Relaxed structures: R-3m PtTe(0001) on Pm-3m CoAl(111)

7 cells of PtTe(0001) on 7 of CoAl(111), with [14-50] along [2-31]; the film is strained by +0.6% and +0.6% in the plane and −0.6% along its normal. The learned potential PET-MAD placed the film on the substrate, for up to three pairs of terminations. DFT then relaxed up to 6 Å on each side of the interface, with the rest of the substrate held and the rest of the film rigid, and the same atoms of each slab alone.

The interface (56 Al, 56 Co, 28 Pt and 28 Te atoms), relaxed in r2SCAN+rVV10:
168
Lattice="-1.9916 10.3485 0 -7.9663 -6.899 0 0 0 38.4" pbc="T T F"
Al -5.976 -3.45 6.924
Al -7.967 0 6.924
Al -3.984 0 6.924
Al -0.001 -0.001 6.924
Al -5.976 3.449 6.924
Al -1.992 3.449 6.924
Al -3.984 6.899 6.924
Co -7.966 -4.601 7.762
Co -5.975 -1.151 7.762
Co -1.992 -1.151 7.762
Co -7.966 2.298 7.762
Co -3.983 2.298 7.762
Co -5.975 5.748 7.762
Co -1.992 5.748 7.762
Al -7.967 -2.299 8.43
Al -3.984 -2.299 8.43
Al -5.976 1.15 8.43
Al -1.993 1.15 8.43
Al -7.967 4.6 8.43
Al -3.984 4.6 8.43
Al -1.993 8.049 8.43
Co -5.974 -3.449 9.358
Co -7.966 0.001 9.358
Co -3.983 0.001 9.358
Co 0 0.001 9.358
Co -5.974 3.45 9.358
Co -1.991 3.45 9.358
Co -3.983 6.9 9.358
Al -7.967 -4.599 10.126
Al -5.975 -1.149 10.126
Al -1.992 -1.149 10.126
Al -7.967 2.3 10.126
Al -3.983 2.3 10.126
Al -5.975 5.749 10.126
Al -1.992 5.75 10.126
Co -7.966 -2.3 10.945
Co -3.983 -2.3 10.945
Co -5.975 1.15 10.945
Co -1.992 1.15 10.945
Co -7.966 4.599 10.945
Co -3.983 4.599 10.945
Co -1.992 8.049 10.945
Al -5.976 -3.45 11.751
Al -7.967 0 11.751
Al -3.984 0 11.751
Al -0.001 0 11.751
Al -5.976 3.449 11.751
Al -1.992 3.449 11.751
Al -3.984 6.899 11.751
Co -7.966 -4.599 12.555
Co -5.975 -1.15 12.555
Co -1.992 -1.15 12.555
Co -7.966 2.3 12.555
Co -3.983 2.3 12.555
Co -5.975 5.749 12.555
Co -1.992 5.749 12.555
Al -7.966 -2.3 13.368
Al -3.983 -2.3 13.368
Al -5.975 1.15 13.368
Al -1.992 1.15 13.368
Al -7.966 4.599 13.368
Al -3.983 4.599 13.368
Al -1.992 8.049 13.368
Co -5.974 -3.45 14.186
Co -7.964 -0.002 14.166
Co -3.982 0.003 14.192
Co 0 0.003 14.167
Co -5.972 3.446 14.192
Co -1.996 3.447 14.191
Co -3.985 6.896 14.166
Al -7.971 -4.598 15.009
Al -5.971 -1.148 15.009
Al -1.997 -1.145 15.007
Al -7.959 2.301 15.006
Al -3.983 2.298 15.03
Al -5.975 5.743 15.009
Al -1.994 5.74 15.006
Co -7.965 -2.306 15.78
Co -3.988 -2.3 15.781
Co -5.961 1.15 15.811
Co -2.002 1.159 15.811
Co -7.964 4.602 15.78
Co -3.988 4.582 15.811
Co -1.991 8.048 15.779
Al -7.971 0.011 16.563
Al -3.969 6.893 16.561
Al -2.002 10.338 16.565
Al -5.975 -3.451 16.651
Al -3.978 0 16.672
Al -5.976 3.441 16.671
Al -1.997 3.449 16.669
Co -7.957 -4.614 17.43
Co -5.993 -1.154 17.43
Co -1.986 -1.171 17.422
Co -7.985 2.304 17.421
Co -5.966 5.763 17.427
Co -1.978 5.755 17.419
Co -3.983 2.294 17.517
Al -7.977 -2.308 18.195
Al -3.985 -2.289 18.199
Al -7.956 4.595 18.192
Al -6.016 1.118 18.295
Al -1.945 1.123 18.298
Al -3.989 4.641 18.299
Al -1.994 8.042 18.327
Co -7.985 -0.014 18.874
Co -9.932 3.433 18.875
Co -3.99 6.912 18.868
Co -5.977 -3.447 19.096
Co -4.006 0.033 19.095
Co -5.943 3.444 19.094
Co -2.014 3.407 19.086
Te -3.987 2.301 20.365
Te -8.115 -3.272 20.777
Te -4.78 -1.693 20.783
Te -7.067 4.97 20.776
Te -0.875 -0.212 21.039
Te -7.74 0.863 21.047
Te -3.382 6.267 21.042
Pt -3.221 0.177 21.997
Pt -6.207 2.7 21.996
Pt -2.533 4.041 22.006
Pt -7.331 -5.33 22.198
Pt -6.945 -1.326 22.202
Pt -5.673 6.671 22.201
Pt -2.01 8.057 22.34
Pt -5.466 0.538 23.506
Pt -1.718 1.911 23.504
Pt -4.785 4.469 23.505
Pt -5.986 -3.439 23.643
Pt -2.328 -1.863 23.662
Pt -8.428 2.941 23.655
Pt -1.222 5.838 23.66
Te -3.986 2.306 24.678
Te -8.305 -3.21 24.801
Te -4.623 -1.549 24.809
Te -7.019 4.784 24.794
Te -0.752 -0.147 24.862
Te -7.722 0.73 24.869
Te -3.488 6.326 24.88
Te -7.364 -5.209 27.594
Te -6.795 -1.267 27.594
Te -3.096 0.212 27.594
Te -6.226 2.676 27.594
Te -2.527 4.154 27.594
Te -5.657 6.618 27.594
Te -1.958 8.096 27.594
Pt -5.941 -3.404 28.83
Pt -2.243 -1.925 28.83
Pt -9.071 -0.94 28.83
Pt -5.372 0.538 28.83
Pt -1.674 2.017 28.83
Pt -8.502 3.002 28.83
Pt -4.803 4.481 28.83
Pt -8.217 -3.076 30.311
Pt -4.518 -1.597 30.311
Pt -0.82 -0.119 30.311
Pt -7.648 0.867 30.311
Pt -3.949 2.345 30.311
Pt -7.079 4.809 30.311
Pt -3.38 6.287 30.311
Te -7.363 -5.212 31.526
Te -6.794 -1.269 31.526
Te -3.096 0.209 31.526
Te -6.225 2.673 31.526
Te -2.527 4.151 31.526
Te -5.656 6.615 31.526
Te -1.958 8.094 31.526

The strained slab of R-3m PtTe(0001) alone (28 Pt and 28 Te atoms), relaxed in r2SCAN+rVV10:
56
Lattice="-1.9916 10.3485 0 -7.9663 -6.899 0 0 0 24" pbc="T T F"
Te -8.271 -3.131 6.697
Te -4.572 -1.652 6.697
Te -0.874 -0.174 6.697
Te -7.702 0.812 6.697
Te -4.004 2.29 6.697
Te -7.133 4.754 6.697
Te -3.435 6.232 6.697
Pt -7.411 -5.268 7.921
Pt -6.842 -1.325 7.921
Pt -3.143 0.153 7.922
Pt -6.273 2.617 7.921
Pt -2.574 4.095 7.922
Pt -5.704 6.559 7.922
Pt -2.005 8.038 7.921
Pt -5.987 -3.456 9.384
Pt -2.288 -1.977 9.384
Pt -5.418 0.487 9.384
Pt -1.719 1.965 9.384
Pt -8.547 2.951 9.384
Pt -4.849 4.429 9.384
Pt -1.15 5.908 9.384
Te -8.26 -3.134 10.627
Te -4.561 -1.656 10.627
Te -0.862 -0.178 10.627
Te -7.691 0.808 10.627
Te -3.992 2.286 10.627
Te -7.122 4.75 10.627
Te -3.423 6.229 10.627
Te -7.4 -5.251 13.359
Te -6.831 -1.309 13.359
Te -3.132 0.169 13.359
Te -6.262 2.633 13.359
Te -2.563 4.112 13.359
Te -5.693 6.575 13.359
Te -1.994 8.054 13.359
Pt -5.977 -3.446 14.596
Pt -2.278 -1.968 14.596
Pt -5.408 0.496 14.596
Pt -1.709 1.974 14.596
Pt -8.538 2.96 14.596
Pt -4.839 4.438 14.596
Pt -1.14 5.917 14.596
Pt -8.252 -3.118 16.077
Pt -4.554 -1.64 16.077
Pt -0.855 -0.162 16.077
Pt -7.684 0.824 16.077
Pt -3.985 2.302 16.077
Pt -7.114 4.766 16.077
Pt -3.416 6.245 16.077
Te -7.399 -5.254 17.292
Te -6.83 -1.312 17.292
Te -3.132 0.166 17.292
Te -6.261 2.63 17.292
Te -2.562 4.109 17.292
Te -5.692 6.573 17.292
Te -1.994 8.051 17.292

The interface (56 Al, 56 Co, 28 Pt and 28 Te atoms), relaxed in r2SCAN+rVV10:
168
Lattice="-1.9916 10.3485 0 -7.9663 -6.899 0 0 0 38.4" pbc="T T F"
Co -7.967 -2.3 6.825
Co -3.984 -2.3 6.825
Co -5.975 1.15 6.825
Co -1.992 1.15 6.825
Co -7.967 4.599 6.825
Co -3.984 4.599 6.825
Co -1.992 8.049 6.825
Al -5.975 -3.449 7.435
Al -7.967 0 7.435
Al -3.983 0 7.435
Al 0 0 7.435
Al -5.975 3.45 7.435
Al -1.992 3.45 7.435
Al -3.983 6.899 7.435
Co -7.966 -4.599 8.276
Co -5.974 -1.15 8.276
Co -1.991 -1.15 8.276
Co -7.966 2.3 8.276
Co -3.982 2.3 8.276
Co -5.974 5.749 8.276
Co -1.991 5.749 8.276
Al -7.967 -2.3 9.105
Al -3.983 -2.3 9.105
Al -5.975 1.15 9.105
Al -1.992 1.15 9.105
Al -7.967 4.599 9.105
Al -3.983 4.599 9.105
Al -1.992 8.049 9.105
Co -5.974 -3.449 9.933
Co -7.966 0 9.933
Co -3.983 0 9.933
Co 0 0 9.933
Co -5.974 3.45 9.933
Co -1.991 3.45 9.933
Co -3.983 6.899 9.933
Al -7.967 -4.599 10.699
Al -5.975 -1.15 10.699
Al -1.992 -1.15 10.699
Al -7.967 2.3 10.699
Al -3.983 2.3 10.699
Al -5.975 5.749 10.699
Al -1.992 5.749 10.699
Co -7.966 -2.3 11.535
Co -3.983 -2.3 11.535
Co -5.974 1.15 11.535
Co -1.991 1.15 11.535
Co -7.966 4.6 11.535
Co -3.983 4.599 11.535
Co -1.991 8.049 11.535
Al -5.975 -3.449 12.333
Al -7.966 0 12.333
Al -3.983 0 12.333
Al 0 0 12.333
Al -5.975 3.45 12.333
Al -1.992 3.45 12.333
Al -3.983 6.899 12.333
Co -7.966 -4.599 13.146
Co -5.975 -1.15 13.146
Co -1.992 -1.15 13.146
Co -7.966 2.3 13.146
Co -3.983 2.3 13.146
Co -5.975 5.749 13.146
Co -1.992 5.749 13.146
Al -7.97 -2.306 13.96
Al -3.977 -2.301 13.961
Al -1.982 1.144 13.979
Al -5.978 1.155 13.961
Al -7.976 4.593 13.979
Al -3.984 4.598 13.952
Al -1.992 8.06 13.979
Co -5.981 -3.46 14.766
Co -7.971 0.009 14.766
Co -3.972 -0.003 14.768
Co 0 -0.001 14.801
Co -1.989 3.439 14.772
Co -5.984 3.451 14.774
Co -3.977 6.904 14.771
Al -5.976 -1.152 15.538
Al -7.977 -4.608 15.634
Al -1.98 -1.155 15.635
Al -7.969 2.311 15.634
Al -3.977 2.296 15.564
Al -5.982 5.745 15.565
Al -1.993 5.755 15.561
Co -3.985 4.598 16.331
Co -7.982 -2.308 16.359
Co -3.971 -2.31 16.362
Co -1.979 1.129 16.429
Co -5.974 1.162 16.362
Co -7.99 4.596 16.429
Co -1.984 8.067 16.426
Al -6.01 -3.44 17.239
Al -7.945 0.022 17.238
Al -3.975 -0.033 17.242
Al -2.004 3.447 17.282
Al -5.973 3.463 17.283
Al -3.979 6.892 17.284
Al -9.957 3.449 17.358
Co -5.978 -1.15 17.822
Co -3.989 2.282 17.877
Co -5.993 5.768 17.877
Co -1.978 5.758 17.867
Co -8.014 -4.584 18.133
Co -1.975 -1.195 18.132
Co -7.929 2.335 18.132
Al -3.984 4.598 18.694
Al -4.076 -2.293 18.755
Al -7.929 -2.21 18.752
Al -5.926 1.06 18.754
Al -2.188 1.088 18.86
Al -7.918 4.794 18.86
Al -1.833 7.906 18.86
Te -0.616 2.264 20.702
Te -7.675 2.844 20.708
Te -3.646 8.664 20.704
Te -5.003 -3.234 21.078
Te -8.228 -0.956 21.096
Te -4.652 0.71 21.084
Te -3.968 4.589 21.259
Pt -6.453 -5.169 22.095
Pt -2.26 0.424 22.097
Pt -9.199 1.254 22.093
Pt -5.502 2.796 22.312
Pt -1.655 4.16 22.306
Pt -4.771 6.799 22.317
Pt -5.965 -1.163 22.366
Pt -9.951 3.434 23.506
Pt -7.324 -3.066 23.715
Pt -3.643 -1.39 23.717
Pt -6.936 0.964 23.712
Pt -3.193 2.428 23.709
Pt -6.241 4.982 23.713
Pt -2.496 6.345 23.704
Te -0.893 2.052 24.823
Te -7.717 3.172 24.826
Te -3.325 8.52 24.815
Te -5.033 -3.215 24.957
Te -8.213 -0.953 24.961
Te -4.663 0.666 24.964
Te -3.977 4.59 25
Te -6.569 -5.114 27.677
Te -6 -1.172 27.677
Te -2.301 0.307 27.677
Te -9.129 1.292 27.677
Te -5.431 2.771 27.677
Te -1.732 4.249 27.677
Te -4.862 6.713 27.677
Pt -7.42 -2.979 28.913
Pt -3.722 -1.501 28.913
Pt -6.851 0.963 28.913
Pt -3.153 2.441 28.913
Pt -6.282 4.905 28.913
Pt -2.584 6.384 28.913
Pt -2.015 10.326 28.913
Pt -5.144 -3.307 30.394
Pt -8.273 -0.844 30.394
Pt -4.575 0.635 30.394
Pt -0.876 2.113 30.394
Pt -7.704 3.099 30.394
Pt -4.006 4.577 30.394
Pt -3.437 8.519 30.394
Te -6.566 -5.115 31.609
Te -5.997 -1.173 31.609
Te -2.298 0.306 31.609
Te -9.126 1.291 31.609
Te -5.428 2.77 31.609
Te -1.729 4.248 31.609
Te -4.859 6.712 31.609
